Relaxed point defects in GaSnO3 (P-31m)

Each is one defect in a periodic cell, named by the atoms that it adds and removes. Nearby atoms may have rearranged, and its site needn't be the most stable one. Unless it was free, the lattice is the bulk crystal's, which may come from another functional.

One interstitial Ga atom (Ga17O48Sn16, charge +1), loosely relaxed in r2SCAN:
81
Lattice="-5.1096 -8.8501 0 -10.2192 0 0 0 0 -12.9984" pbc="T T T"
Ga -10.209 -5.905 -12.987
Ga -5.107 -5.912 -12.991
Ga -7.652 -1.49 -12.988
O -13.526 -8.78 -11.87
O -11.178 -7.345 -11.868
O -6.008 -7.278 -11.915
O -13.595 -6.028 -11.872
O -8.585 -6.028 -11.888
O -10.941 -4.443 -11.911
O -5.815 -4.446 -11.89
O -8.567 -2.838 -11.889
O -3.491 -2.795 -11.906
O -11.16 -1.651 -11.908
O -6.018 -1.587 -11.912
O -3.204 -0.016 -11.903
Sn -7.656 -4.438 -11.134
Sn -2.537 -4.325 -11.129
Sn -5.009 -0.074 -11.136
Sn -0.095 -0.06 -11.138
Ga -12.77 -7.39 -10.351
Sn -7.656 -4.439 -8.35
Sn -2.547 -4.412 -8.345
Sn -10.231 -0.028 -8.333
Sn -5.078 -0.023 -8.332
O -14.423 -7.302 -7.563
O -9.301 -7.27 -7.59
O -11.864 -5.995 -7.567
O -6.742 -6.023 -7.589
O -9.485 -4.436 -7.589
O -4.377 -4.445 -7.591
O -6.739 -2.855 -7.591
O -11.841 -2.838 -7.589
O -9.286 -1.599 -7.595
O -4.175 -1.617 -7.591
O -6.902 -0.014 -7.568
O -1.841 -0.01 -7.589
Ga -12.765 -7.387 -6.491
Ga -7.661 -7.382 -6.493
Ga -10.212 -5.904 -6.492
Ga -5.109 -5.915 -6.492
Ga -10.206 -2.961 -6.495
Ga -5.103 -2.968 -6.494
Ga -7.649 -1.492 -6.495
Ga -2.546 -1.487 -6.485
O -11.131 -7.261 -5.393
O -6.027 -7.274 -5.391
O -13.691 -6.033 -5.394
O -8.577 -6.024 -5.399
O -10.929 -4.43 -5.392
O -5.822 -4.439 -5.399
O -3.459 -2.858 -5.404
O -8.571 -2.848 -5.402
O -11.121 -1.592 -5.404
O -6.013 -1.607 -5.394
O -8.364 -0.016 -5.395
O -3.276 -0.012 -5.403
Sn -12.766 -4.448 -4.664
Sn -7.656 -4.437 -4.665
Sn -10.201 -0.007 -4.664
Sn -5.109 -0.007 -4.669
Sn -12.759 -4.424 -1.885
Sn -7.654 -4.437 -1.865
Sn -10.224 -0.015 -1.892
Sn -5.094 -0.025 -1.885
O -4.209 -7.259 -1.125
O -11.823 -6.011 -1.122
O -6.746 -6.014 -1.087
O -9.473 -4.438 -1.085
O -11.84 -2.856 -1.108
O -6.747 -2.86 -1.085
O -4.194 -1.604 -1.107
O -6.937 -0.039 -1.122
O -1.822 -0.002 -1.109
O -9.334 -7.312 -1.035
O -4.331 -4.45 -1.04
O -9.304 -1.551 -1.039
Ga -12.767 -7.385 -0.194
Ga -2.546 -1.487 -0.054
Ga -7.657 -7.373 -0.011
Ga -10.196 -2.97 -0.01
Ga -5.114 -2.968 -0.009

One interstitial Ga atom (Ga17O48Sn16, charge +3), loosely relaxed in r2SCAN:
81
Lattice="-5.1096 -8.8501 0 -10.2192 0 0 0 0 -12.9984" pbc="T T T"
Ga -10.206 -5.951 -12.9
Ga -7.609 -1.653 -12.941
Ga -12.774 -7.489 -12.788
O -3.464 -2.925 -11.994
O -11.183 -1.753 -11.985
O -3.16 -0.159 -11.996
O -6.087 -7.349 -11.933
O -8.583 -6.126 -11.881
O -5.825 -4.576 -11.925
O -8.559 -2.955 -11.906
O -5.998 -1.77 -11.868
O -10.904 -4.501 -11.837
O -13.561 -8.826 -11.39
O -11.254 -7.535 -11.422
O -13.447 -6.233 -11.271
Sn -7.647 -4.543 -11.118
Sn -12.71 -4.357 -11.051
Sn -4.924 -0.283 -11.146
Sn -0.265 -0.148 -11.122
Ga -12.83 -7.634 -9.964
Sn -9.9 -8.765 -8.464
O -11.899 -8.454 -8.431
O -14.138 -7.363 -8.438
Sn -7.626 -4.346 -8.358
Sn -0.104 -0.091 -8.403
Sn -2.616 -4.157 -8.334
O -11.856 -5.806 -7.786
O -9.187 -7.124 -7.66
O -9.291 -1.598 -7.659
O -9.435 -4.321 -7.558
O -4.43 -4.284 -7.555
O -6.745 -2.733 -7.59
O -6.939 -8.752 -7.496
O -6.682 -5.897 -7.531
O -1.628 -2.667 -7.519
O -4.133 -1.491 -7.486
Ga -12.754 -7.258 -6.894
Ga -10.209 -5.812 -6.609
Ga -7.634 -7.266 -6.453
Ga -10.235 -2.889 -6.463
Ga -7.734 -1.506 -6.508
Ga -5.178 -5.65 -6.382
Ga -5.114 -2.8 -6.448
Ga -2.533 -1.374 -6.33
O -13.541 -8.696 -5.844
O -11.171 -7.252 -5.707
O -3.456 -5.982 -5.645
O -6.078 -1.374 -5.519
O -5.928 -7.168 -5.442
O -8.607 -5.945 -5.396
O -10.964 -4.398 -5.436
O -8.391 -8.724 -5.324
O -5.875 -4.245 -5.302
O -3.467 -2.793 -5.314
O -8.621 -2.727 -5.325
O -0.852 -1.47 -5.346
Sn -15.202 -8.735 -4.695
Sn -10.259 -8.684 -4.688
Sn -2.567 -4.447 -4.684
Sn -7.742 -4.354 -4.613
Sn -12.734 -4.615 -1.854
Sn -7.705 -4.502 -1.872
Sn -10.146 -0.053 -1.849
Sn -5.206 -0.102 -1.849
O -6.81 -6.129 -1.172
O -11.831 -2.995 -1.173
O -4.238 -1.689 -1.166
O -1.794 -0.086 -1.204
O -9.519 -4.538 -1.086
O -6.729 -2.959 -1.105
O -4.31 -4.627 -1.005
O -9.264 -1.598 -0.98
O -14.381 -7.389 -0.855
O -9.447 -7.424 -0.925
O -6.952 -0.086 -0.86
O -11.9 -6.125 -0.832
Ga -2.54 -1.604 -0.182
Ga -7.699 -7.49 -0.058
Ga -5.244 -6.021 -0.049
Ga -10.205 -3.056 -0.016
Ga -5.091 -3.097 -0.035

One interstitial Ga atom (Ga17O48Sn16, charge +2, atomic moments summing to 0.7 μB), loosely relaxed in r2SCAN:
81
Lattice="-5.1096 -8.8501 0 -10.2192 0 0 0 0 -12.9984" pbc="T T T"
Ga -10.192 -5.871 -12.985
Ga -5.144 -5.919 -12.988
Ga -7.627 -1.525 -12.985
O -6.014 -7.279 -11.911
O -8.592 -6.021 -11.886
O -5.814 -4.459 -11.888
O -10.936 -4.438 -11.909
O -8.557 -2.835 -11.886
O -3.496 -2.777 -11.9
O -11.172 -1.666 -11.897
O -6.013 -1.598 -11.911
O -3.189 -0.021 -11.897
O -13.539 -8.73 -11.754
O -11.214 -7.387 -11.755
O -13.54 -6.043 -11.758
Sn -7.653 -4.438 -11.117
Sn -2.505 -4.255 -11.09
Sn -4.966 -0.139 -11.091
Sn -0.167 -0.068 -11.09
Ga -12.767 -7.384 -10.572
Sn -7.656 -4.436 -8.342
Sn -2.547 -4.392 -8.302
Sn -5.064 -0.034 -8.3
Sn -0.03 -0.034 -8.299
O -14.408 -7.277 -7.648
O -9.29 -7.269 -7.601
O -11.851 -6.019 -7.648
O -6.746 -6.023 -7.592
O -9.485 -4.431 -7.59
O -4.386 -4.433 -7.601
O -6.739 -2.854 -7.59
O -11.836 -2.82 -7.576
O -9.294 -1.607 -7.6
O -4.167 -1.628 -7.577
O -6.93 -0.012 -7.648
O -1.859 -0.014 -7.577
Ga -12.767 -7.386 -6.544
Ga -7.661 -7.378 -6.487
Ga -10.21 -5.906 -6.519
Ga -5.108 -5.91 -6.52
Ga -10.203 -2.962 -6.484
Ga -5.107 -2.967 -6.484
Ga -7.655 -1.49 -6.519
Ga -2.548 -1.486 -6.457
O -11.139 -7.268 -5.441
O -6.005 -7.278 -5.419
O -13.682 -6.034 -5.441
O -8.58 -6.025 -5.399
O -10.946 -4.446 -5.418
O -5.82 -4.442 -5.399
O -3.467 -2.858 -5.385
O -8.571 -2.841 -5.398
O -11.119 -1.596 -5.385
O -6.021 -1.583 -5.419
O -8.37 -0.005 -5.441
O -3.277 -0.004 -5.386
Sn -10.227 -8.843 -4.682
Sn -12.774 -4.457 -4.68
Sn -7.657 -4.436 -4.675
Sn -10.191 -0.006 -4.683
Sn -12.746 -4.409 -1.896
Sn -7.655 -4.439 -1.894
Sn -5.084 -0.041 -1.896
Sn -0.023 -0.015 -1.895
O -6.943 -8.845 -1.11
O -4.222 -7.262 -1.093
O -11.815 -5.999 -1.094
O -6.762 -6.019 -1.092
O -9.47 -4.42 -1.091
O -11.827 -2.85 -1.11
O -6.733 -2.875 -1.093
O -4.194 -1.618 -1.111
O -6.926 -0.056 -1.093
O -9.378 -7.331 -0.98
O -4.288 -4.484 -0.984
O -9.298 -1.501 -0.979
Ga -12.764 -7.389 -0.279
Ga -2.546 -1.487 -0.068
Ga -7.669 -7.371 -0.003
Ga -10.188 -2.96 -0.002
Ga -5.107 -2.985 -0.007

One interstitial Ga atom (Ga17O48Sn16, charge +4, atomic moments summing to 0.8 μB), loosely relaxed in r2SCAN:
81
Lattice="-5.1096 -8.8501 0 -10.2192 0 0 0 0 -12.9984" pbc="T T T"
Ga -10.204 -5.918 -12.917
Ga -7.644 -1.632 -12.912
Ga -12.809 -7.456 -12.823
O -3.479 -2.917 -11.983
O -11.192 -1.765 -11.969
O -6.075 -7.341 -11.92
O -8.594 -6.11 -11.87
O -5.836 -4.569 -11.922
O -10.919 -4.496 -11.855
O -8.576 -2.954 -11.902
O -3.107 -0.153 -11.861
O -6.029 -1.774 -11.806
O -13.571 -8.825 -11.433
O -11.278 -7.495 -11.356
O -13.468 -6.229 -11.315
Sn -4.964 -0.226 -11.291
Sn -7.655 -4.531 -11.107
Sn -12.721 -4.356 -11.065
Sn -0.271 -0.154 -11.12
Ga -12.83 -7.639 -10.006
O -11.87 -8.506 -8.548
Sn -9.901 -8.747 -8.426
O -14.079 -7.41 -8.442
Sn -7.614 -4.355 -8.351
Sn -0.084 -0.123 -8.417
Sn -2.604 -4.173 -8.327
O -11.85 -5.836 -7.794
O -9.149 -7.101 -7.715
O -9.426 -4.327 -7.553
O -6.739 -2.742 -7.582
O -9.275 -1.612 -7.647
O -4.111 -1.513 -7.571
O -6.916 -8.755 -7.505
O -6.661 -5.901 -7.526
O -4.415 -4.3 -7.548
O -1.61 -2.679 -7.532
Ga -12.77 -7.245 -6.867
Ga -10.204 -5.809 -6.62
Ga -7.607 -7.266 -6.463
Ga -10.224 -2.901 -6.458
Ga -5.111 -2.815 -6.467
Ga -7.73 -1.529 -6.486
Ga -5.173 -5.651 -6.359
Ga -2.51 -1.383 -6.363
O -13.529 -8.703 -5.836
O -11.138 -7.297 -5.778
O -13.666 -5.982 -5.628
O -6.048 -1.368 -5.554
O -8.399 -8.736 -5.38
O -5.924 -7.174 -5.431
O -8.608 -5.964 -5.404
O -10.967 -4.412 -5.442
O -11.069 -1.482 -5.351
O -5.867 -4.243 -5.293
O -3.468 -2.775 -5.346
O -8.616 -2.742 -5.307
Sn -15.202 -8.748 -4.698
Sn -10.243 -8.692 -4.697
Sn -2.57 -4.424 -4.687
Sn -7.735 -4.374 -4.609
Sn -12.749 -4.602 -1.86
Sn -7.69 -4.481 -1.869
Sn -5.225 -0.097 -1.86
Sn -10.183 -0.049 -1.848
O -6.83 -6.124 -1.153
O -11.844 -2.982 -1.173
O -1.825 -0.077 -1.153
O -9.517 -4.531 -1.099
O -6.737 -2.928 -1.084
O -4.263 -1.642 -1.085
O -4.321 -4.612 -1.003
O -9.281 -1.577 -0.969
O -14.402 -7.373 -0.887
O -11.895 -6.122 -0.859
O -9.491 -7.503 -0.787
O -6.939 -0.076 -0.816
Ga -2.542 -1.61 -0.151
Ga -7.694 -7.472 -0.015
Ga -5.246 -6.011 -0.042
Ga -5.107 -3.098 -0.017
Ga -10.211 -3.049 -0.024

One interstitial Sn atom (Ga16O48Sn17, charge +2), loosely relaxed in r2SCAN:
81
Lattice="-5.1096 -8.8501 0 -10.2192 0 0 0 0 -12.9984" pbc="T T T"
Ga -12.767 -7.353 -12.995
Ga -10.256 -2.954 -12.995
O -8.291 -8.848 -11.914
O -11.146 -7.271 -11.92
O -6.09 -7.18 -11.918
O -8.632 -6.107 -11.923
O -13.689 -6.031 -11.904
O -10.941 -4.415 -11.904
O -5.843 -4.422 -11.922
O -3.497 -2.842 -11.904
O -0.919 -1.594 -11.918
O -8.45 -2.847 -11.8
O -6.102 -1.469 -11.795
O -8.474 -0.116 -11.793
Sn -5.319 -8.786 -11.116
Sn -10.068 -8.721 -11.117
Sn -7.634 -4.639 -11.115
Sn -2.563 -4.427 -11.141
Sn -7.677 -1.472 -10.271
Sn -10.166 -8.815 -8.31
Sn -5.195 -8.813 -8.306
Sn -7.679 -4.506 -8.307
Sn -2.569 -4.425 -8.344
O -4.203 -7.262 -7.607
O -9.288 -7.216 -7.584
O -6.736 -6.069 -7.587
O -11.869 -6.009 -7.597
O -9.519 -4.423 -7.61
O -4.401 -4.432 -7.598
O -6.783 -2.871 -7.634
O -1.662 -2.838 -7.593
O -9.337 -1.557 -7.632
O -4.209 -1.596 -7.602
O -6.921 -0.002 -7.635
O -1.908 -0.001 -7.581
Ga -12.78 -7.373 -6.523
Ga -10.239 -5.888 -6.488
Ga -5.11 -5.905 -6.489
Ga -5.126 -2.961 -6.522
Ga -10.243 -2.946 -6.523
Ga -7.68 -1.476 -6.529
Ga -2.582 -1.488 -6.479
Ga -7.68 -7.378 -6.444
O -11.15 -7.273 -5.422
O -6.026 -7.278 -5.393
O -8.591 -5.992 -5.394
O -3.482 -6.022 -5.406
O -10.951 -4.418 -5.406
O -5.857 -4.425 -5.424
O -8.604 -2.821 -5.439
O -3.499 -2.841 -5.401
O -6.056 -1.605 -5.436
O -0.925 -1.582 -5.419
O -8.382 -0.005 -5.438
O -3.315 -0.007 -5.389
Sn -7.683 -4.395 -4.681
Sn -2.569 -4.428 -4.681
Sn -10.205 -0.013 -4.679
Sn -5.154 -0.02 -4.677
Sn -10.23 -8.839 -1.907
Sn -7.658 -4.437 -1.908
Sn -2.559 -4.431 -1.894
Sn -0.019 -0.014 -1.907
O -12.065 -8.819 -1.101
O -9.329 -7.267 -1.125
O -11.864 -6.003 -1.107
O -6.745 -6.002 -1.128
O -4.38 -4.436 -1.105
O -6.725 -2.855 -1.103
O -1.659 -2.849 -1.106
O -9.335 -1.613 -1.101
O -1.828 -0.022 -1.124
O -14.43 -7.349 -1.013
O -9.429 -4.395 -1.014
O -4.268 -1.541 -1.012
Ga -7.671 -1.478 -0.238
Ga -7.671 -7.381 -0.105
Ga -10.242 -5.89 -0.028
Ga -5.098 -5.898 -0.029
Ga -5.1 -2.98 -0.001
Ga -2.566 -1.499 -0.027

One interstitial Sn atom (Ga16O48Sn17, charge +4), loosely relaxed in r2SCAN:
81
Lattice="-5.1096 -8.8501 0 -10.2192 0 0 0 0 -12.9984" pbc="T T T"
Ga -12.774 -7.379 -12.73
O -3.486 -2.757 -12.006
O -0.982 -1.651 -11.999
O -3.191 -0.036 -12.002
O -6.107 -7.231 -11.893
O -8.595 -5.997 -11.932
O -5.836 -4.457 -11.938
O -10.865 -4.377 -11.882
O -8.551 -2.838 -11.932
O -6.014 -1.685 -11.888
O -13.612 -8.632 -11.277
O -11.261 -7.482 -11.278
O -13.431 -6.022 -11.271
Sn -7.658 -4.431 -11.134
Sn -2.435 -4.139 -11.107
Sn -4.917 -0.253 -11.111
Sn -0.304 -0.045 -11.113
Sn -12.768 -7.376 -9.754
Sn -7.659 -4.425 -8.369
Sn -2.675 -4.14 -8.39
Sn -0.188 -0.248 -8.398
Sn -4.798 -0.043 -8.397
O -11.926 -8.627 -8.237
O -14.276 -7.483 -8.236
O -12.107 -6.017 -8.227
O -9.216 -7.224 -7.625
O -6.728 -5.991 -7.567
O -9.484 -4.449 -7.574
O -4.464 -4.372 -7.614
O -6.773 -2.831 -7.571
O -9.311 -1.681 -7.619
O -1.623 -2.75 -7.507
O -4.124 -1.645 -7.502
O -1.912 -0.027 -7.502
Ga -12.775 -7.375 -6.779
Ga -7.622 -7.371 -6.454
Ga -10.091 -5.911 -6.508
Ga -5.168 -5.778 -6.489
Ga -10.238 -2.989 -6.457
Ga -5.134 -2.913 -6.451
Ga -7.739 -1.585 -6.497
Ga -2.554 -1.475 -6.296
O -13.5 -8.809 -5.709
O -11.17 -7.285 -5.711
O -13.655 -6.033 -5.703
O -5.897 -7.287 -5.518
O -11.033 -4.527 -5.534
O -6.069 -1.459 -5.523
O -8.424 -8.812 -5.321
O -8.552 -6.04 -5.346
O -5.829 -4.38 -5.339
O -8.623 -2.853 -5.343
O -3.484 -2.889 -5.319
O -11.084 -1.574 -5.32
Sn -15.224 -8.834 -4.671
Sn -10.286 -8.764 -4.673
Sn -12.812 -4.525 -4.672
Sn -7.67 -4.427 -4.617
Sn -7.668 -4.429 -1.893
Sn -15.259 -8.773 -1.837
Sn -10.325 -8.838 -1.838
Sn -12.731 -4.528 -1.839
O -6.902 -8.817 -1.189
O -6.784 -6.043 -1.167
O -9.504 -4.39 -1.159
O -11.841 -2.894 -1.187
O -6.71 -2.859 -1.163
O -4.244 -1.578 -1.189
O -9.435 -7.297 -0.977
O -4.298 -4.529 -0.99
O -9.259 -1.464 -0.977
O -12.049 -8.814 -0.803
O -14.375 -7.287 -0.807
O -11.893 -6.036 -0.8
Ga -2.553 -1.48 -0.214
Ga -7.706 -7.378 -0.053
Ga -5.09 -2.994 -0.057
Ga -5.242 -5.915 -0.019
Ga -10.163 -5.789 -0.002
Ga -10.192 -2.921 -0.049
Ga -7.588 -1.587 -0.006

One interstitial Sn atom (Ga16O48Sn17, charge -4), loosely relaxed in r2SCAN:
81
Lattice="-5.1096 -8.8501 0 -10.2192 0 0 0 0 -12.9984" pbc="T T T"
Ga -2.53 -1.45 -12.885
O -13.503 -8.797 -12.39
O -11.112 -7.284 -12.407
O -13.644 -5.989 -12.36
O -8.516 -8.806 -11.952
O -5.995 -7.232 -12.034
O -8.589 -5.973 -11.986
O -10.907 -4.404 -12.049
O -5.815 -4.422 -11.974
O -3.377 -2.96 -11.952
O -8.527 -2.8 -11.988
O -6.013 -1.546 -12.041
O -11.017 -1.435 -11.959
Sn -12.697 -4.655 -11.154
Sn -7.65 -4.404 -11.196
Sn -15.101 -8.671 -11.14
Sn -10.423 -8.721 -11.149
Sn -12.728 -7.324 -9.843
Sn -7.668 -4.445 -8.301
Sn -2.672 -4.09 -8.325
Sn -4.829 -0.19 -8.323
Sn -0.27 -0.226 -8.329
O -11.997 -5.898 -7.571
O -14.511 -7.45 -7.519
O -9.343 -7.297 -7.454
O -6.8 -6.048 -7.5
O -9.498 -4.433 -7.518
O -6.74 -2.888 -7.485
O -6.795 -0.019 -7.542
O -4.429 -4.481 -7.399
O -9.298 -1.616 -7.435
O -1.601 -2.767 -7.268
O -4.14 -1.742 -7.256
O -1.971 -0.046 -7.271
Ga -12.801 -7.407 -6.521
Ga -5.134 -5.992 -6.46
Ga -10.294 -5.912 -6.514
Ga -7.638 -1.476 -6.471
Ga -7.735 -7.392 -6.332
Ga -10.191 -2.958 -6.329
Ga -5.127 -3.033 -6.283
Ga -2.569 -1.511 -6.13
O -11.21 -7.232 -5.361
O -6.062 -7.255 -5.276
O -13.736 -6.124 -5.329
O -8.649 -6.037 -5.305
O -10.913 -4.482 -5.302
O -5.857 -4.503 -5.27
O -8.565 -2.855 -5.293
O -6.079 -1.634 -5.269
O -8.328 -0.02 -5.338
O -8.443 -8.848 -5.144
O -3.498 -2.92 -5.116
O -11.099 -1.608 -5.137
Sn -15.264 -8.81 -4.576
Sn -10.339 -8.829 -4.577
Sn -12.76 -4.573 -4.586
Sn -7.7 -4.474 -4.592
Sn -10.096 -8.836 -1.868
Sn -7.642 -4.394 -1.893
Sn -2.577 -4.284 -1.882
Sn -0.046 -0.056 -1.867
O -4.236 -7.2 -1.442
O -11.794 -5.937 -1.432
O -6.926 -0.037 -1.449
O -9.182 -7.18 -1.28
O -4.455 -4.345 -1.252
O -9.276 -1.669 -1.275
O -6.757 -5.994 -1.171
O -9.476 -4.362 -1.186
O -6.692 -2.828 -1.179
O -6.976 -8.846 -1.111
O -1.611 -2.744 -1.121
O -4.124 -1.591 -1.108
Ga -12.757 -7.345 -0.459
Ga -5.116 -5.885 -0.182
Ga -10.197 -5.843 -0.203
Ga -7.616 -1.459 -0.195
Ga -7.669 -7.37 -0.011
Ga -10.199 -2.883 -0.018
Ga -5.049 -2.935 0

One interstitial Sn atom (Ga16O48Sn17, charge +3, atomic moments summing to 0.9 μB), loosely relaxed in r2SCAN:
81
Lattice="-5.1096 -8.8501 0 -10.2192 0 0 0 0 -12.9984" pbc="T T T"
Ga -12.748 -7.318 -12.978
Ga -5.089 -3.019 -12.975
Ga -10.298 -2.948 -12.973
Ga -7.674 -1.477 -12.948
O -8.302 -8.838 -11.951
O -6.104 -7.189 -11.95
O -8.628 -6.109 -11.95
O -11.144 -7.229 -11.9
O -13.692 -6.024 -11.912
O -5.817 -4.452 -11.898
O -10.954 -4.413 -11.912
O -3.496 -2.849 -11.912
O -0.962 -1.604 -11.898
O -8.437 -2.828 -11.535
O -6.128 -1.465 -11.532
O -8.464 -0.144 -11.532
Sn -5.361 -8.789 -11.116
Sn -10.059 -8.677 -11.118
Sn -7.612 -4.669 -11.112
Sn -2.568 -4.43 -11.137
Sn -7.676 -1.475 -9.924
Sn -2.566 -4.428 -8.38
Sn -10.061 -8.78 -8.346
Sn -5.27 -8.742 -8.348
Sn -7.696 -4.612 -8.347
O -6.83 -2.835 -7.911
O -9.275 -1.532 -7.909
O -6.924 -0.066 -7.911
O -7.051 -8.837 -7.554
O -9.252 -7.189 -7.553
O -4.213 -7.241 -7.635
O -6.723 -6.109 -7.556
O -11.868 -6.014 -7.622
O -9.524 -4.447 -7.635
O -4.4 -4.428 -7.622
O -1.651 -2.84 -7.621
O -4.179 -1.595 -7.634
Ga -12.802 -7.355 -6.588
Ga -10.242 -2.977 -6.588
Ga -5.094 -2.951 -6.586
Ga -7.674 -1.476 -6.641
Ga -10.244 -5.896 -6.484
Ga -5.109 -5.894 -6.484
Ga -2.564 -1.492 -6.483
Ga -7.675 -7.378 -6.365
O -8.58 -2.819 -5.58
O -6.061 -1.59 -5.579
O -8.387 -0.022 -5.579
O -11.161 -7.353 -5.523
O -5.915 -4.372 -5.522
O -11.064 -1.558 -5.522
O -6 -7.276 -5.357
O -8.601 -5.977 -5.356
O -3.478 -6.018 -5.421
O -10.95 -4.421 -5.421
O -3.489 -2.842 -5.42
O -3.316 -0.029 -5.356
Sn -7.701 -4.359 -4.673
Sn -2.565 -4.427 -4.673
Sn -5.168 -0.057 -4.677
Sn -10.16 -0.016 -4.675
Sn -7.643 -4.375 -1.868
Sn -2.566 -4.426 -1.906
Sn -10.202 -0.061 -1.868
Sn -5.184 -0.001 -1.863
O -9.349 -7.269 -1.156
O -6.747 -5.984 -1.155
O -1.825 -0.032 -1.156
O -11.859 -6.001 -1.126
O -4.392 -4.446 -1.125
O -1.666 -2.837 -1.124
O -14.415 -7.383 -0.978
O -9.413 -4.359 -0.977
O -4.313 -1.544 -0.976
O -6.764 -2.832 -0.937
O -9.302 -1.591 -0.937
O -6.962 -0.011 -0.94
Ga -7.677 -7.379 -0.152
Ga -10.234 -5.879 -0.037
Ga -5.102 -5.914 -0.038
Ga -2.587 -1.492 -0.037

One interstitial Sn atom (Ga16O48Sn17, charge -3, atomic moments summing to 0.8 μB), loosely relaxed in r2SCAN:
81
Lattice="-5.1096 -8.8501 0 -10.2192 0 0 0 0 -12.9984" pbc="T T T"
Ga -7.658 -7.368 -12.991
Ga -10.184 -2.881 -12.991
Ga -5.039 -2.938 -12.982
Ga -2.514 -1.447 -12.869
O -11.095 -7.293 -12.375
O -13.48 -8.794 -12.338
O -13.62 -5.984 -12.343
O -5.982 -7.23 -12.007
O -8.576 -5.97 -11.961
O -10.898 -4.404 -12.019
O -8.512 -2.799 -11.955
O -5.998 -1.547 -12.003
O -8.488 -8.805 -11.916
O -5.8 -4.426 -11.949
O -3.367 -2.953 -11.929
O -11.005 -1.435 -11.927
Sn -7.633 -4.404 -11.176
Sn -15.11 -8.669 -11.118
Sn -10.381 -8.738 -11.132
Sn -12.688 -4.629 -11.136
Sn -12.717 -7.322 -9.916
Sn -7.683 -4.45 -8.314
Sn -2.681 -4.117 -8.325
Sn -4.88 -0.182 -8.316
Sn -0.256 -0.2 -8.322
O -12.012 -5.916 -7.609
O -6.823 -0.019 -7.572
O -4.299 -7.439 -7.538
O -9.355 -7.3 -7.486
O -6.812 -6.048 -7.522
O -9.512 -4.434 -7.542
O -6.759 -2.887 -7.51
O -9.318 -1.613 -7.456
O -4.447 -4.479 -7.426
O -1.617 -2.773 -7.297
O -4.152 -1.743 -7.304
O -1.972 -0.046 -7.307
Ga -12.815 -7.404 -6.536
Ga -5.147 -5.988 -6.47
Ga -10.311 -5.915 -6.536
Ga -7.656 -1.475 -6.486
Ga -7.745 -7.389 -6.355
Ga -10.207 -2.962 -6.345
Ga -5.147 -3.032 -6.309
Ga -2.58 -1.511 -6.162
O -11.218 -7.241 -5.39
O -8.347 -0.017 -5.362
O -6.074 -7.259 -5.297
O -13.742 -6.114 -5.348
O -8.665 -6.031 -5.332
O -10.939 -4.488 -5.331
O -5.878 -4.504 -5.294
O -8.576 -2.858 -5.315
O -6.088 -1.625 -5.299
O -8.459 -8.849 -5.189
O -3.514 -2.919 -5.155
O -11.117 -1.612 -5.16
Sn -15.285 -8.819 -4.602
Sn -10.343 -8.832 -4.592
Sn -12.778 -4.558 -4.595
Sn -7.716 -4.475 -4.596
Sn -10.086 -8.836 -1.855
Sn -7.631 -4.396 -1.891
Sn -2.559 -4.29 -1.866
Sn -0.036 -0.058 -1.857
O -4.223 -7.214 -1.411
O -11.776 -5.939 -1.408
O -6.908 -0.041 -1.418
O -9.176 -7.184 -1.256
O -9.456 -4.355 -1.154
O -4.434 -4.347 -1.23
O -6.681 -2.837 -1.152
O -9.264 -1.655 -1.237
O -6.959 -8.845 -1.082
O -6.748 -5.992 -1.148
O -1.599 -2.749 -1.095
O -4.115 -1.583 -1.077
Ga -12.741 -7.35 -0.451
Ga -5.102 -5.888 -0.168
Ga -10.182 -5.841 -0.18
Ga -7.601 -1.463 -0.169

One interstitial O atom (Ga16O49Sn16, charge +2), loosely relaxed in r2SCAN:
81
Lattice="-5.1096 -8.8501 0 -10.2192 0 0 0 0 -12.9984" pbc="T T T"
Ga -10.194 -5.902 -12.958
Ga -5.084 -2.943 -12.956
O -13.753 -8.847 -12.081
O -5.959 -7.433 -12.143
O -0.849 -1.414 -12.14
O -13.662 -5.97 -11.946
O -8.532 -6.045 -11.899
O -10.91 -4.398 -11.894
O -5.8 -4.448 -11.895
O -8.553 -2.874 -11.945
O -3.422 -2.8 -11.896
O -11.119 -7.274 -11.848
O -6.009 -1.571 -11.847
O -8.193 -8.847 -11.718
Sn -12.754 -4.417 -11.151
Sn -7.644 -4.427 -11.154
Sn -10.141 -8.848 -11.136
O -14.162 -8.842 -10.663
Sn -6.014 -8.847 -10.706
O -1.409 -0.002 -8.816
Sn -12.78 -4.47 -8.417
Sn -7.67 -4.388 -8.411
Sn -5.064 -0.004 -8.362
O -14.307 -7.137 -7.806
O -9.197 -1.72 -7.809
O -11.806 -5.989 -7.597
O -6.809 -5.978 -7.603
O -9.472 -4.481 -7.6
O -4.361 -4.377 -7.6
O -6.694 -2.868 -7.599
O -1.702 -2.883 -7.6
O -6.851 -0.003 -7.553
O -9.274 -7.286 -7.537
O -4.163 -1.572 -7.537
Sn -10.122 -0.004 -7.468
Ga -10.202 -2.975 -6.651
Ga -12.747 -7.347 -6.586
Ga -5.093 -5.882 -6.65
Ga -7.638 -1.512 -6.588
Ga -10.234 -5.874 -6.46
Ga -5.123 -2.983 -6.461
Ga -7.746 -7.22 -6.406
Ga -2.635 -1.637 -6.406
O -5.937 -7.576 -5.908
O -0.827 -1.282 -5.909
O -8.658 -0.004 -5.752
O -3.511 -6.059 -5.45
O -8.621 -2.798 -5.452
O -3.234 -0.003 -5.466
O -11.163 -7.252 -5.374
O -5.852 -4.498 -5.422
O -10.962 -4.36 -5.421
O -6.052 -1.605 -5.374
O -8.604 -5.971 -5.288
O -3.494 -2.886 -5.288
Sn -5.098 -0.004 -4.698
Sn -12.78 -4.533 -4.644
Sn -7.671 -4.323 -4.646
Sn -0.012 -0.005 -4.349
Sn -10.286 -8.848 -1.886
Sn -12.741 -4.459 -1.882
Sn -7.631 -4.386 -1.883
O -7.025 -8.848 -1.205
O -14.351 -7.191 -1.161
O -9.24 -1.654 -1.16
O -11.794 -6.005 -1.09
O -6.729 -5.967 -1.111
O -9.45 -4.482 -1.109
O -4.34 -4.362 -1.108
O -11.839 -2.878 -1.11
O -6.685 -2.84 -1.091
O -12.061 -8.847 -1.002
O -9.359 -7.324 -1.03
O -4.249 -1.52 -1.026
Sn -15.322 -8.848 -0.732
Ga -7.69 -7.34 -0.118
Ga -5.057 -5.831 -0.064
Ga -10.166 -3.014 -0.063
Ga -2.58 -1.505 -0.116
Ga -12.723 -7.3 0
Ga -7.613 -1.544 0
